Relaxed structures from a DFT study of interstitial H in amorphous In-Ga oxide (In:Ga = 3:1)

They can include metastable forms and reference structures, such as a clean host or a free molecule. Learned potentials proposed many of the starting structures, and made any amorphous part.

A periodic cell (Ga18HIn54O108, charge -1), relaxed in r2SCAN:
181
Lattice="13.2593 0 0 0 13.2593 0 0 0 13.2593" pbc="T T T"
In 4.631 10.478 0.134
O 9.824 12.47 0.103
O 1.668 7.693 0.164
In 4.438 1.274 0.282
O 1.993 2.334 0.294
Ga 5.389 4.489 0.356
In 8.517 10.647 0.453
O 0.174 13.249 0.511
O 0.196 4.765 0.759
O 11.429 6.837 0.824
In 3.453 6.939 0.841
In 11.615 11.479 0.819
Ga 1.9 4.032 0.911
O 7.253 4.069 0.864
O 4.637 8.626 0.973
Ga 1.529 11.983 1.044
O 5.376 6.102 1.12
O 10.34 9.758 1.086
O 10.109 4.511 1.186
O 8.666 6.774 1.226
In 6.611 7.744 1.232
O 3.101 13.203 1.166
O 4.782 3.059 1.4
O 0.171 10.65 1.442
O 6.039 0.562 1.505
O 11.71 2.129 1.519
O 8.708 1.187 1.836
In 6.942 2.349 2.119
Ga 8.373 5.09 2.079
O 4.482 10.941 2.138
In 12.005 5.178 2.285
In 10.3 8.052 2.299
O 7.883 11.311 2.33
In 12.92 0.703 2.46
O 2.543 4.607 2.544
In 10.161 2.532 2.833
In 5.96 12.149 2.819
O 11.271 12.537 2.764
O 3.198 7.331 2.894
O 1.31 12.521 2.933
Ga 2.901 0.267 2.961
O 6.352 8.604 3.082
In 9.043 12.787 3.132
O 8.42 3.597 3.231
O 0.206 6.418 3.234
In 4.241 9.126 3.291
O 2.506 1.935 3.549
In 4.045 3.346 3.483
Ga 1.966 6.114 3.47
In 0.133 10.482 3.539
O 10.725 6.369 3.585
O 11.706 9.07 3.667
O 11.602 3.765 3.759
O 7.66 5.96 3.775
O 6.059 2.496 3.965
O 4.34 13.097 4.017
O 1.98 9.678 4.117
O 8.905 8.32 4.218
O 5.044 4.951 4.339
O 9.927 1.107 4.417
O 7.101 12.917 4.409
O 12.662 1.135 4.471
Ga 7.033 7.672 4.503
In 6.944 4.216 4.927
In 12.39 7.025 4.911
In 10.201 9.793 4.893
Ga 11.358 13.001 4.882
O 4.654 10.357 4.993
O 9.649 11.788 4.969
Ga 12.557 2.935 5.064
O 12.592 11.587 5.141
In 9.34 6.205 5.22
O 1.063 3.28 5.3
O 2.395 6.029 5.253
O 5.24 7.701 5.267
Ga 4.245 6.176 5.417
In 5.814 1.076 5.501
Ga 2.305 1.96 5.585
In 3.451 11.921 5.55
O 4.112 2.387 5.698
Ga 1.694 9.134 5.844
O 2.038 0.194 5.908
O 8.811 4.143 5.982
O 13.222 8.567 6.005
In 9.443 2.087 6.176
O 12.864 5.336 6.162
In 7.808 11.976 6.172
O 7.589 6.848 6.301
O 10.823 6.993 6.445
O 11.416 2.902 6.521
O 7.685 0.808 6.73
In 5.156 9.332 6.73
O 7.223 10.045 6.742
O 1.921 10.881 6.689
O 5.074 12.746 6.722
O 11.366 0.064 6.795
In 1.496 4.763 6.773
In 0.408 12.531 6.785
O 6.417 3.291 6.853
O 3.028 8.469 6.943
O 10.329 9.843 6.918
O 4.18 5.416 7.111
O 2.348 2.913 7.532
In 4.463 3.408 7.594
In 11.408 4.979 7.568
In 11.792 8.521 7.769
In 10.904 11.646 8.038
Ga 7.126 6.958 8.08
In 7.919 3.78 8.246
O 8.785 11.924 8.184
O 9.535 2.039 8.301
O 5.514 7.907 8.3
O 12.949 11.293 8.313
In 11.709 1.651 8.357
In 3.449 6.91 8.386
In 8.582 9.739 8.389
O 0.371 0.735 8.49
O 4.401 10.544 8.465
Ga 4.66 12.401 8.457
O 9.577 4.946 8.554
O 1.656 5.801 8.563
In 2.086 9.974 8.6
O 0.393 8.723 8.669
In 8.085 0.654 8.916
O 12.275 3.589 8.95
O 6.801 5.418 9.06
O 11.726 6.655 9.09
O 8.483 7.737 9.15
O 3.055 12.949 9.114
In 2.174 1.633 9.246
O 10.686 9.738 9.343
O 4.275 2.518 9.485
O 6.006 13.202 9.515
In 0.445 7.034 9.75
O 11.225 13.103 9.714
O 7.19 2.5 9.825
O 2.939 8.424 9.83
O 7.025 9.957 9.939
O 4.091 5.771 10.049
In 4.973 9.099 10.134
In 9.948 6.1 10.178
In 13.212 12.29 10.158
Ga 5.515 1.613 10.543
O 1.579 10.827 10.467
Ga 5.831 5.824 10.596
O 1.613 3.04 10.685
In 12.937 3.947 10.818
O 8.337 13.133 10.877
In 2.797 4.63 11.042
In 6.744 11.733 10.952
O 6.106 7.541 11.143
O 1.272 0.3 11.196
In 2.995 12.283 11.197
O 0.864 5.659 11.277
In 8.01 8.491 11.266
In 11.212 9.307 11.336
O 4.765 10.961 11.334
In 10.16 12.246 11.292
O 13.069 8.293 11.545
O 4.151 0.709 11.597
O 9.273 10.306 11.619
O 8.647 5.361 11.748
O 9.96 7.587 11.723
In 7.709 3.473 11.835
O 5.769 4.429 11.794
O 12.015 11.264 11.836
O 12.491 2.23 11.927
O 11.303 4.965 11.871
In 1.821 9.214 11.934
H 3.651 8.863 12.062
O 6.381 1.787 12.289
O 9.216 2.17 12.387
Ga 0.745 1.399 12.588
In 10.945 3.034 13.043
In 13.213 6.634 12.98
O 2.493 11.043 13.008
O 6.888 11.922 12.992
In 8.001 0.525 13.117
O 3.212 4.95 13.094
Ga 9.948 6.046 13.057
O 7.262 9.099 13.125

A periodic cell (Ga18HIn54O108, charge -1), relaxed in HSE06:
181
Lattice="13.2593 0 0 0 13.2593 0 0 0 13.2593" pbc="T T T"
In 4.449 10.409 0.124
O 9.874 12.465 0.067
O 1.643 7.692 0.158
In 4.467 1.255 0.288
O 1.952 2.351 0.295
Ga 5.445 4.486 0.366
In 8.525 10.65 0.444
O 0.151 0.005 0.507
O 0.177 4.787 0.78
In 3.428 6.921 0.839
O 11.423 6.852 0.827
In 11.602 11.455 0.809
Ga 1.878 4.045 0.905
O 7.267 4.049 0.89
O 4.637 8.579 0.933
O 5.366 6.096 1.115
O 10.322 9.767 1.126
Ga 1.499 12.03 1.063
O 10.124 4.527 1.19
O 8.664 6.76 1.246
In 6.604 7.737 1.209
O 3.102 13.222 1.177
O 4.78 3.064 1.369
O 6.005 0.573 1.545
O 11.675 2.119 1.516
O 0.15 10.687 1.474
O 8.709 1.166 1.83
In 6.961 2.325 2.126
Ga 8.388 5.075 2.092
O 4.493 10.889 2.118
In 11.999 5.197 2.301
In 10.298 8.053 2.312
O 7.878 11.313 2.314
In 12.866 0.684 2.446
O 2.545 4.622 2.53
In 5.954 12.128 2.772
O 11.241 12.53 2.761
In 10.169 2.517 2.854
O 3.172 7.348 2.879
O 1.294 12.58 2.926
Ga 2.898 0.292 2.97
O 6.334 8.549 3.073
In 9.034 12.772 3.129
O 8.435 3.573 3.228
O 0.204 6.403 3.275
In 4.256 9.097 3.295
In 4.074 3.377 3.437
Ga 1.969 6.114 3.479
O 2.588 1.962 3.591
O 10.729 6.38 3.599
In 0.099 10.471 3.552
O 11.62 3.759 3.747
O 11.68 9.08 3.687
O 7.67 5.929 3.792
O 6.063 2.493 3.962
O 4.327 13.044 4.005
O 1.922 9.674 4.132
O 8.89 8.312 4.212
O 9.899 1.098 4.427
O 12.623 1.141 4.441
O 5.053 4.929 4.365
O 7.08 12.875 4.391
Ga 7.03 7.637 4.498
In 6.956 4.192 4.941
In 12.39 7.005 4.94
In 10.166 9.778 4.9
Ga 11.348 12.999 4.882
O 4.594 10.313 4.999
O 9.64 11.774 4.96
Ga 12.563 2.925 5.062
O 12.603 11.609 5.134
O 2.417 5.997 5.25
In 9.34 6.202 5.227
O 1.064 3.249 5.333
O 5.247 7.68 5.276
In 5.788 1.014 5.446
Ga 4.259 6.155 5.443
Ga 2.347 1.964 5.609
In 3.437 11.905 5.554
O 4.163 2.332 5.767
O 2.037 0.193 5.896
Ga 1.677 9.139 5.86
O 8.837 4.147 5.965
O 13.215 8.539 6.033
In 9.432 2.102 6.172
O 12.873 5.328 6.195
In 7.816 11.988 6.163
O 7.604 6.859 6.305
O 10.824 6.971 6.449
O 11.415 2.894 6.513
O 7.657 0.813 6.711
In 5.154 9.327 6.724
O 7.21 10.076 6.749
O 1.923 10.879 6.711
O 5.057 12.717 6.711
O 11.377 0.055 6.791
In 1.507 4.761 6.776
In 0.415 12.534 6.781
O 6.449 3.379 6.883
O 10.333 9.837 6.913
O 3.014 8.465 6.953
O 4.177 5.411 7.134
O 2.375 2.933 7.532
In 4.495 3.404 7.603
In 11.402 4.963 7.571
In 11.788 8.517 7.768
In 10.917 11.642 8.025
Ga 7.14 6.977 8.083
O 8.806 11.933 8.151
In 11.711 1.639 8.336
O 9.533 2.026 8.278
In 7.927 3.802 8.274
O 5.523 7.919 8.286
O 12.951 11.313 8.306
In 3.462 6.913 8.399
In 8.573 9.768 8.381
O 0.381 0.751 8.475
O 4.41 10.554 8.466
Ga 4.666 12.409 8.453
O 9.586 4.947 8.576
O 1.661 5.823 8.552
In 2.1 9.948 8.606
O 0.383 8.732 8.695
In 8.087 0.653 8.895
O 12.241 3.571 8.959
O 6.828 5.453 9.088
O 11.721 6.652 9.084
O 8.475 7.787 9.14
O 3.077 12.978 9.126
In 2.183 1.65 9.226
O 10.689 9.749 9.324
O 4.301 2.491 9.469
O 6.016 13.198 9.517
In 0.429 7.022 9.729
O 11.244 13.091 9.708
O 7.21 2.503 9.825
O 2.994 8.433 9.829
O 7.035 10.003 9.957
O 4.094 5.752 10.051
In 5.002 9.136 10.101
In 13.22 12.291 10.145
In 9.989 6.06 10.215
O 1.591 10.839 10.45
Ga 5.528 1.606 10.544
O 1.623 3.068 10.644
Ga 5.828 5.849 10.602
In 12.937 3.934 10.802
O 8.374 13.125 10.831
In 2.762 4.671 11.047
In 6.737 11.765 10.982
O 6.101 7.575 11.122
O 1.263 0.304 11.194
In 8.018 8.504 11.248
In 2.992 12.301 11.186
O 0.83 5.662 11.26
In 11.211 9.294 11.298
In 10.175 12.213 11.263
O 4.765 10.967 11.378
O 13.053 8.288 11.54
O 4.178 0.694 11.616
O 9.301 10.289 11.619
O 9.96 7.578 11.706
In 7.716 3.472 11.82
O 5.805 4.461 11.809
O 8.673 5.341 11.764
O 12.025 11.234 11.816
O 12.495 2.259 11.942
O 11.318 4.973 11.861
In 1.737 9.242 11.943
H 3.542 8.928 12.084
O 6.411 1.784 12.282
O 9.239 2.206 12.383
Ga 0.732 1.398 12.588
In 13.2 6.629 12.977
O 2.413 11.084 13.004
O 6.999 11.993 12.981
In 8.092 0.549 13.078
In 10.957 3.064 13.053
O 3.156 4.979 13.082
Ga 9.936 6.061 13.079
O 7.331 9.064 13.132

A periodic cell (Ga18HIn54O108, charge -1), relaxed in r2SCAN:
181
Lattice="13.2593 0 0 0 13.2593 0 0 0 13.2593" pbc="T T T"
In 4.947 10.498 0.044
O 9.764 12.428 0.104
O 1.663 7.779 0.163
In 4.59 1.243 0.266
Ga 5.353 4.665 0.336
In 8.477 10.649 0.464
O 13.19 12.953 0.505
In 3.61 7.178 0.563
O 0.147 4.763 0.745
O 11.473 6.866 0.807
O 7.235 4.155 0.879
In 11.593 11.475 0.891
Ga 1.672 3.731 1.039
Ga 1.439 11.86 1.044
O 3.063 0.045 1.053
O 0.969 2.001 1.136
O 5.509 6.356 1.067
O 10.286 9.769 1.135
O 10.125 4.548 1.161
O 8.788 6.804 1.258
O 11.455 1.924 1.404
O 4.833 3.109 1.357
In 6.916 7.737 1.413
O 0.132 10.505 1.511
O 6.02 0.511 1.585
O 8.626 1.155 1.857
O 4.624 10.592 2.048
In 6.912 2.377 2.092
Ga 8.425 5.08 2.067
In 12.018 5.202 2.283
In 10.42 8.057 2.302
O 7.829 11.283 2.343
In 12.959 0.827 2.407
O 2.508 4.581 2.471
O 3.261 7.445 2.632
In 10.133 2.483 2.83
O 11.227 12.535 2.829
Ga 2.866 0.291 2.859
In 5.89 12.055 2.858
O 1.313 12.491 2.868
O 6.268 8.591 3.124
O 8.434 3.6 3.218
O 0.231 6.494 3.163
In 8.991 12.765 3.166
Ga 2.023 6.205 3.256
In 4.056 3.374 3.428
O 2.588 1.926 3.578
O 11.675 3.686 3.65
O 10.748 6.363 3.598
In 4.161 9.092 3.551
In 0.158 10.468 3.59
O 11.709 9.061 3.728
O 7.659 5.985 3.752
O 4.247 12.954 3.917
O 6.063 2.504 3.959
O 8.864 8.319 4.248
O 2.011 9.626 4.208
O 5.044 4.974 4.319
O 9.902 1.092 4.427
O 12.675 1.148 4.444
O 7.032 12.871 4.445
Ga 7.007 7.68 4.561
Ga 11.39 13.003 4.827
In 6.958 4.224 4.902
In 12.437 7.028 4.901
In 10.172 9.783 4.921
Ga 12.6 2.957 5.046
O 9.605 11.767 4.998
O 2.388 6.178 5.072
O 4.68 10.406 5.095
O 1.113 3.319 5.24
In 9.342 6.23 5.23
O 12.614 11.586 5.163
O 5.17 7.743 5.289
Ga 4.211 6.184 5.387
In 5.854 1.107 5.539
Ga 2.333 1.985 5.594
In 3.421 11.968 5.585
O 4.149 2.367 5.722
O 2.01 0.229 5.938
O 8.829 4.154 5.953
O 13.213 8.57 6.037
Ga 1.676 9.143 5.956
O 12.88 5.315 6.099
In 9.484 2.095 6.174
In 7.789 11.965 6.204
O 7.538 6.845 6.3
O 10.845 6.999 6.435
O 11.452 2.92 6.505
O 7.703 0.815 6.739
In 1.567 4.842 6.68
O 1.916 10.905 6.739
O 11.379 0.08 6.777
O 6.427 3.325 6.83
In 5.138 9.367 6.847
O 7.212 10.03 6.801
In 0.392 12.552 6.819
O 5.029 12.794 6.755
O 10.331 9.848 6.946
O 3.978 5.399 7.045
O 3.018 8.5 7.058
O 2.338 2.944 7.491
In 4.468 3.433 7.581
In 11.453 5.007 7.561
In 11.81 8.549 7.787
In 10.891 11.677 8.037
Ga 7.104 6.97 8.099
In 7.943 3.781 8.225
O 8.765 11.926 8.213
O 9.55 2.054 8.295
O 12.926 11.318 8.345
In 11.721 1.675 8.37
O 5.468 7.883 8.356
In 8.589 9.734 8.435
O 0.368 0.748 8.549
O 9.59 4.969 8.514
O 1.573 5.92 8.458
In 3.42 6.911 8.45
O 4.37 10.563 8.518
Ga 4.61 12.428 8.495
O 0.411 8.774 8.698
In 2.12 10.014 8.681
In 8.103 0.67 8.927
O 12.248 3.615 8.975
O 6.78 5.388 8.997
O 11.725 6.695 9.085
O 8.478 7.724 9.147
In 2.197 1.68 9.211
O 3.011 12.971 9.175
O 4.312 2.479 9.414
O 10.647 9.771 9.378
O 6.008 13.222 9.497
O 11.2 13.112 9.73
O 7.211 2.499 9.824
In 0.443 7.068 9.781
O 4.08 5.635 9.967
O 2.912 8.438 10.01
O 6.994 9.912 9.99
In 9.952 6.098 10.159
In 13.201 12.313 10.191
In 4.951 9.038 10.322
Ga 5.533 1.63 10.521
Ga 5.812 5.743 10.546
O 1.579 10.867 10.524
O 1.655 3.089 10.615
In 12.996 3.941 10.821
In 6.728 11.747 10.891
O 8.339 13.106 10.887
O 6.179 7.434 11.102
In 2.837 4.613 11.218
O 1.203 0.309 11.348
O 0.915 5.666 11.289
In 7.984 8.46 11.311
In 11.214 9.277 11.343
O 4.73 11.058 11.259
In 10.146 12.183 11.288
In 2.964 12.359 11.3
O 13.055 8.273 11.54
O 4.124 0.818 11.58
O 9.94 7.587 11.731
O 9.209 10.246 11.68
O 5.832 4.385 11.775
O 11.337 4.983 11.845
O 8.696 5.35 11.752
O 11.967 11.223 11.833
O 12.445 2.22 11.89
In 7.723 3.48 11.86
In 1.895 9.263 11.977
O 6.427 1.729 12.298
O 9.209 2.173 12.38
O 4.071 8.771 12.523
Ga 0.458 1.221 12.766
In 10.929 3.064 13.017
H 2.469 3.251 13.002
O 3.596 5.277 12.994
Ga 10.028 6.039 13.026
In 0.015 6.648 12.99
O 2.509 11.05 13.043
O 6.802 11.893 12.967
In 8.042 0.513 13.118
O 7.034 9.157 13.199

A periodic cell (Ga18HIn54O108, charge -1), relaxed in HSE06:
181
Lattice="13.2593 0 0 0 13.2593 0 0 0 13.2593" pbc="T T T"
In 5.016 10.449 0.039
O 1.653 7.763 0.118
O 9.771 12.425 0.081
In 4.612 1.242 0.261
Ga 5.36 4.674 0.325
In 8.485 10.656 0.46
O 13.168 12.955 0.508
In 3.59 7.167 0.557
O 0.127 4.794 0.77
O 11.465 6.882 0.806
O 7.231 4.153 0.899
In 11.578 11.472 0.893
O 3.079 0.082 1.05
Ga 1.633 3.742 1.042
Ga 1.413 11.862 1.049
O 0.956 2.002 1.15
O 5.498 6.367 1.05
O 10.129 4.567 1.16
O 10.269 9.784 1.172
O 4.836 3.115 1.335
O 8.778 6.805 1.273
O 11.445 1.948 1.42
In 6.913 7.728 1.403
O 0.106 10.524 1.538
O 6.022 0.53 1.591
O 8.627 1.146 1.86
O 4.665 10.577 2.03
In 6.926 2.376 2.099
Ga 8.429 5.073 2.072
In 12.004 5.214 2.296
In 10.426 8.061 2.306
O 7.827 11.307 2.321
In 12.939 0.819 2.395
O 2.501 4.589 2.458
O 3.239 7.453 2.62
In 5.892 12.067 2.827
O 1.316 12.523 2.847
O 11.204 12.546 2.822
Ga 2.872 0.307 2.85
In 10.139 2.471 2.859
O 6.256 8.55 3.118
O 8.444 3.587 3.213
O 0.226 6.477 3.199
In 8.993 12.761 3.164
Ga 2.019 6.203 3.267
In 4.072 3.401 3.374
In 4.165 9.083 3.533
O 2.658 1.938 3.608
O 10.747 6.379 3.604
In 0.137 10.442 3.601
O 11.671 3.698 3.66
O 11.684 9.07 3.74
O 7.66 5.961 3.768
O 4.239 12.92 3.904
O 6.06 2.502 3.959
O 1.98 9.607 4.205
O 5.039 4.949 4.342
O 8.849 8.312 4.257
O 9.887 1.087 4.448
O 12.648 1.155 4.414
O 7.022 12.843 4.439
Ga 6.998 7.655 4.561
Ga 11.392 13 4.824
In 6.96 4.207 4.912
In 12.434 7.001 4.925
In 10.145 9.769 4.926
Ga 12.601 2.948 5.043
O 9.601 11.753 4.987
O 2.401 6.146 5.075
O 4.619 10.369 5.099
O 12.634 11.601 5.145
In 9.334 6.232 5.23
O 1.112 3.294 5.266
O 5.17 7.726 5.293
Ga 4.216 6.168 5.406
In 5.833 1.051 5.5
Ga 2.364 1.982 5.605
In 3.407 11.962 5.58
O 4.186 2.302 5.794
O 2.002 0.224 5.925
O 8.843 4.159 5.936
O 13.211 8.547 6.04
Ga 1.67 9.141 5.958
O 12.887 5.308 6.137
In 9.469 2.119 6.173
In 7.807 11.978 6.199
O 7.547 6.856 6.306
O 10.843 6.973 6.434
O 11.452 2.906 6.501
O 7.673 0.822 6.726
In 1.571 4.833 6.691
O 1.915 10.898 6.745
O 5.008 12.76 6.748
O 11.416 0.052 6.778
In 5.128 9.37 6.843
O 7.198 10.065 6.809
In 0.396 12.55 6.82
O 6.445 3.409 6.856
O 10.344 9.841 6.941
O 3.979 5.395 7.064
O 3.004 8.496 7.067
O 2.356 2.955 7.491
In 4.487 3.428 7.584
In 11.446 4.982 7.57
In 11.8 8.528 7.776
In 10.914 11.664 8.042
Ga 7.106 6.988 8.1
O 8.794 11.938 8.186
O 9.553 2.03 8.274
In 7.936 3.8 8.254
O 5.466 7.896 8.344
In 11.725 1.657 8.351
In 8.584 9.757 8.42
O 12.945 11.333 8.355
O 0.377 0.758 8.546
O 9.596 4.954 8.536
O 1.578 5.931 8.459
In 3.42 6.914 8.455
O 4.367 10.56 8.523
Ga 4.603 12.424 8.492
O 0.391 8.765 8.698
In 2.102 9.997 8.681
In 8.105 0.667 8.91
O 12.222 3.591 8.986
O 6.802 5.423 9.027
O 11.714 6.685 9.078
O 8.473 7.762 9.133
In 2.206 1.69 9.197
O 3.027 12.993 9.198
O 4.329 2.48 9.411
O 10.642 9.783 9.367
O 6.013 13.219 9.486
O 11.217 13.095 9.735
O 7.228 2.495 9.821
In 0.423 7.059 9.77
O 4.079 5.66 9.985
O 2.929 8.454 10.008
O 7.007 9.949 9.989
In 9.967 6.078 10.176
In 13.212 12.312 10.197
In 4.958 9.07 10.285
Ga 5.54 1.622 10.513
O 1.595 10.865 10.518
O 1.665 3.105 10.586
Ga 5.81 5.777 10.556
In 12.994 3.922 10.813
In 6.722 11.771 10.894
O 8.355 13.097 10.862
O 6.18 7.48 11.084
In 2.813 4.643 11.207
O 0.887 5.658 11.275
In 7.989 8.484 11.286
In 11.217 9.269 11.315
O 4.741 11.05 11.282
In 10.148 12.162 11.274
In 2.966 12.36 11.314
O 1.196 0.298 11.366
O 13.036 8.257 11.522
O 4.155 0.794 11.588
O 9.928 7.585 11.714
O 9.224 10.232 11.691
O 5.87 4.42 11.78
O 11.345 4.985 11.847
O 8.718 5.333 11.759
O 11.958 11.205 11.828
O 12.458 2.246 11.925
In 7.728 3.479 11.859
In 1.919 9.271 11.976
O 6.446 1.727 12.288
O 9.213 2.19 12.393
O 4.057 8.772 12.55
Ga 0.457 1.219 12.778
In 10.928 3.077 13.03
H 2.408 3.294 12.983
O 3.609 5.281 12.968
Ga 10.025 6.043 13.032
In 13.252 6.649 12.971
O 2.467 11.067 13.04
O 6.83 11.904 12.958
In 8.071 0.521 13.108
O 7.039 9.163 13.209

A periodic cell (Ga18HIn54O108, charge -1), relaxed in r2SCAN:
181
Lattice="13.2593 0 0 0 13.2593 0 0 0 13.2593" pbc="T T T"
O 9.953 12.514 0.064
O 1.576 7.801 0.198
In 4.359 1.309 0.342
O 2.068 2.303 0.307
Ga 5.388 4.592 0.378
In 4.524 10.595 0.401
In 8.61 10.679 0.42
In 3.476 7.095 0.569
O 0.216 13.215 0.558
O 0.226 4.757 0.767
O 11.464 6.813 0.815
In 11.685 11.509 0.802
Ga 1.93 4.024 0.918
O 7.227 4.16 0.906
O 5.395 6.344 0.865
O 10.45 9.729 0.958
Ga 1.549 11.886 1.118
O 10.128 4.505 1.195
O 3.143 13.068 1.225
O 8.745 6.776 1.25
In 6.828 7.732 1.295
O 4.775 3.148 1.4
O 11.736 2.115 1.546
O 0.17 10.591 1.512
O 5.903 0.611 1.596
O 8.693 1.18 1.815
H 2.363 9.428 1.773
O 3.094 10.018 2.028
In 6.927 2.354 2.075
Ga 8.419 5.081 2.105
In 10.415 8.069 2.23
In 12.02 5.17 2.295
O 8.002 11.183 2.332
In 12.932 0.671 2.499
In 5.95 11.946 2.502
O 2.466 4.489 2.612
O 3.196 7.229 2.66
In 10.173 2.512 2.84
O 11.266 12.533 2.787
Ga 2.895 0.179 3.014
O 6.06 8.52 3.019
O 1.287 12.469 2.999
In 8.995 12.772 3.138
O 8.431 3.578 3.229
O 0.187 6.424 3.251
Ga 1.962 6.089 3.396
In 4.037 3.307 3.486
O 2.55 1.852 3.592
O 10.683 6.391 3.568
In 0.107 10.422 3.614
O 7.577 5.955 3.732
In 3.941 8.903 3.667
O 11.615 9.085 3.7
O 11.609 3.77 3.776
O 6.059 2.476 3.947
O 4.324 12.841 3.976
O 8.724 8.313 4.236
O 1.79 9.343 4.301
O 7.023 12.75 4.276
O 9.899 1.087 4.401
O 5.012 4.909 4.379
O 12.65 1.134 4.495
Ga 6.897 7.655 4.48
In 6.932 4.179 4.935
In 12.345 6.968 4.942
In 10.061 9.75 4.906
Ga 11.336 12.977 4.869
O 9.614 11.772 4.982
Ga 12.577 2.936 5.079
O 4.531 10.261 5.116
O 2.378 6.096 5.196
In 9.255 6.234 5.202
O 12.58 11.577 5.167
In 5.759 0.905 5.318
O 1.091 3.277 5.315
O 5.114 7.677 5.296
Ga 4.207 6.091 5.487
Ga 2.31 1.936 5.636
In 3.412 11.884 5.644
O 4.148 2.269 5.725
O 2.021 0.167 5.941
O 8.811 4.149 5.955
In 9.416 2.087 6.144
O 13.034 8.545 6.079
Ga 1.524 9.047 6.083
In 7.738 11.947 6.132
O 12.91 5.342 6.213
O 7.46 6.798 6.291
O 10.756 6.906 6.448
O 11.405 2.906 6.516
O 7.626 0.795 6.63
O 1.866 10.845 6.745
O 5.097 12.667 6.733
O 11.329 0.069 6.778
In 1.561 4.783 6.787
O 7.165 10.022 6.773
In 0.373 12.514 6.805
O 6.419 3.389 6.882
In 5.121 9.327 6.879
O 10.245 9.807 6.933
O 2.967 8.445 7.107
O 4.012 5.342 7.16
O 2.362 2.872 7.527
In 4.487 3.327 7.6
In 11.394 4.966 7.555
In 11.749 8.536 7.823
In 10.85 11.648 8.003
Ga 7.085 6.953 8.095
O 8.733 11.924 8.144
In 11.68 1.644 8.344
O 9.485 2.03 8.255
In 7.924 3.783 8.257
O 12.873 11.276 8.309
O 5.471 7.878 8.392
In 8.526 9.759 8.424
O 0.357 0.727 8.486
In 3.461 6.916 8.51
Ga 4.676 12.391 8.489
O 9.583 4.924 8.574
O 1.673 5.79 8.618
O 0.455 8.714 8.627
O 4.373 10.543 8.553
In 2.167 9.979 8.686
In 8.032 0.646 8.863
O 12.248 3.573 8.964
O 6.8 5.412 9.082
O 11.713 6.673 9.082
O 8.469 7.739 9.13
O 3.075 12.979 9.12
In 2.158 1.625 9.258
O 10.662 9.738 9.365
O 4.266 2.583 9.547
O 5.994 13.234 9.538
O 11.22 13.123 9.679
O 7.182 2.509 9.832
In 0.434 7.042 9.754
O 6.997 9.97 10.027
In 9.907 6.157 10.137
O 2.933 8.466 10.077
In 13.21 12.294 10.134
O 4.107 5.858 10.18
In 4.958 9.072 10.507
O 1.572 10.867 10.46
Ga 5.519 1.656 10.594
Ga 5.877 5.812 10.634
O 1.62 3.04 10.686
In 12.955 3.943 10.811
O 8.377 13.141 10.808
In 2.833 4.592 11.037
In 6.722 11.783 11.019
O 1.273 0.319 11.181
O 6.232 7.495 11.185
In 10.187 12.239 11.248
In 3.013 12.32 11.212
O 0.893 5.65 11.277
In 8.048 8.52 11.298
In 11.237 9.313 11.365
O 4.762 11.058 11.425
O 13.064 8.275 11.507
O 4.145 0.778 11.641
O 9.3 10.309 11.617
O 8.675 5.36 11.743
O 9.976 7.585 11.728
In 7.716 3.492 11.829
O 5.763 4.414 11.818
O 12.053 11.272 11.803
O 11.356 4.977 11.907
In 1.852 9.253 11.94
O 12.553 2.239 11.969
O 6.442 1.804 12.323
O 9.29 2.252 12.35
Ga 0.78 1.362 12.62
O 4.023 8.772 12.646
In 13.223 6.614 12.948
O 2.41 11.095 12.928
In 8.162 0.6 13.034
Ga 9.999 6.016 13.027
O 7.109 12.058 13.011
In 11.019 3.053 13.07
O 3.208 4.995 13.109
O 7.286 9.124 13.181
